Relaxed structures: Fm-3m Al(111) on P6/mmm SrPd5(0001)

4 cells of Al(111) on 1 of SrPd5(0001), with [1-10] along [11-20]; the film is strained by −4.2% and −4.2% in the plane and +3.3% along its normal. The learned potential PET-MAD placed the film on the substrate, for up to three pairs of terminations. DFT then relaxed up to 6 Å on each side of the interface, with the rest of the substrate held and the rest of the film rigid, and the same atoms of each slab alone.

The interface (Al24Pd15Sr3), relaxed in r2SCAN+rVV10:
42
Lattice="5.3874 0 0 -2.6937 4.6656 0 0 0 38.4" pbc="T T F"
Pd 2.695 1.562 6.824
Pd 0 3.116 6.825
Sr -0.001 0.004 7.127
Pd 2.694 0.002 9.034
Pd -1.346 2.334 9.034
Pd 1.347 2.333 9.034
Pd 2.694 1.556 11.208
Pd 0 3.112 11.209
Sr 5.386 0.001 11.283
Pd 2.691 0.003 13.392
Pd 1.346 2.335 13.385
Pd 4.038 2.335 13.392
Sr -0.001 0.001 15.523
Pd 2.677 1.566 15.596
Pd 0.015 3.102 15.592
Pd 2.694 0.004 17.839
Pd 1.344 2.334 17.848
Pd 4.037 2.333 17.839
Al 0.001 1.53 19.775
Al 2.697 1.555 19.841
Al -1.365 3.9 19.764
Al 1.371 3.901 19.774
Al -0.004 3.114 22.132
Al 1.342 0.78 22.164
Al 4.039 0.78 22.17
Al 2.69 3.115 22.164
Al -1.324 2.321 24.537
Al 1.37 2.321 24.537
Al -2.671 4.654 24.537
Al 0.023 4.654 24.537
Al 0.023 1.544 26.909
Al 2.717 1.544 26.909
Al -1.324 3.876 26.909
Al 1.37 3.876 26.909
Al 1.371 0.761 29.277
Al 4.064 0.761 29.277
Al 0.024 3.094 29.277
Al 2.718 3.094 29.277
Al -1.323 2.32 31.646
Al 1.371 2.32 31.646
Al -2.669 4.653 31.646
Al 0.024 4.653 31.646

The strained slab of Fm-3m Al(111) alone (Al24), relaxed in r2SCAN+rVV10:
24
Lattice="5.3874 0 0 -2.6937 4.6656 0 0 0 25.6" pbc="T T F"
Al 0.009 1.556 6.784
Al 2.703 1.556 6.784
Al -1.338 3.889 6.784
Al 1.356 3.889 6.784
Al 1.341 0.788 9.211
Al 4.034 0.788 9.211
Al -0.006 3.121 9.211
Al 2.687 3.121 9.211
Al 0.003 0.005 11.621
Al 2.696 0.005 11.621
Al -1.344 2.338 11.621
Al 1.349 2.338 11.621
Al 0.003 1.56 13.994
Al 2.696 1.56 13.994
Al -1.344 3.893 13.994
Al 1.349 3.893 13.994
Al 1.351 0.777 16.362
Al 4.044 0.777 16.362
Al 0.004 3.11 16.362
Al 2.697 3.11 16.362
Al 0.004 0.004 18.732
Al 2.697 0.004 18.732
Al -1.343 2.337 18.732
Al 1.351 2.337 18.732

The interface (Al24Pd15Sr3), relaxed in r2SCAN+rVV10:
42
Lattice="5.3874 0 0 -2.6937 4.6656 0 0 0 38.4" pbc="T T F"
Pd 2.693 0.004 6.684
Pd -1.344 2.333 6.684
Pd 1.345 2.335 6.685
Sr 0.004 0.004 8.785
Pd 2.697 1.56 8.879
Pd 0.006 3.114 8.88
Pd 2.693 0 11.042
Pd -1.343 2.329 11.042
Pd 1.347 2.331 11.044
Sr -2.691 4.663 13.072
Pd 2.691 1.558 13.24
Pd 0.009 3.104 13.239
Pd -1.34 2.33 15.439
Pd 1.353 2.33 15.444
Pd 0.007 4.662 15.438
Sr -2.687 4.663 17.051
Pd 2.703 1.551 17.763
Pd 0.007 3.11 17.77
Al -1.335 2.328 19.718
Al 1.358 2.329 19.713
Al 0.012 4.662 19.72
Al -2.682 4.662 20.286
Al 2.669 1.577 22.194
Al -0.025 1.598 22.386
Al -1.346 3.895 22.403
Al 1.304 3.899 22.388
Al 1.343 0.787 24.75
Al 4.036 0.787 24.75
Al -0.004 3.12 24.75
Al 2.69 3.12 24.75
Al -0.004 0.009 27.122
Al 2.689 0.009 27.122
Al -1.351 2.342 27.122
Al 1.343 2.342 27.122
Al -0.003 1.559 29.491
Al 2.691 1.559 29.491
Al -1.35 3.892 29.491
Al 1.344 3.892 29.491
Al 1.344 0.786 31.86
Al 4.038 0.786 31.86
Al -0.003 3.119 31.86
Al 2.691 3.119 31.86
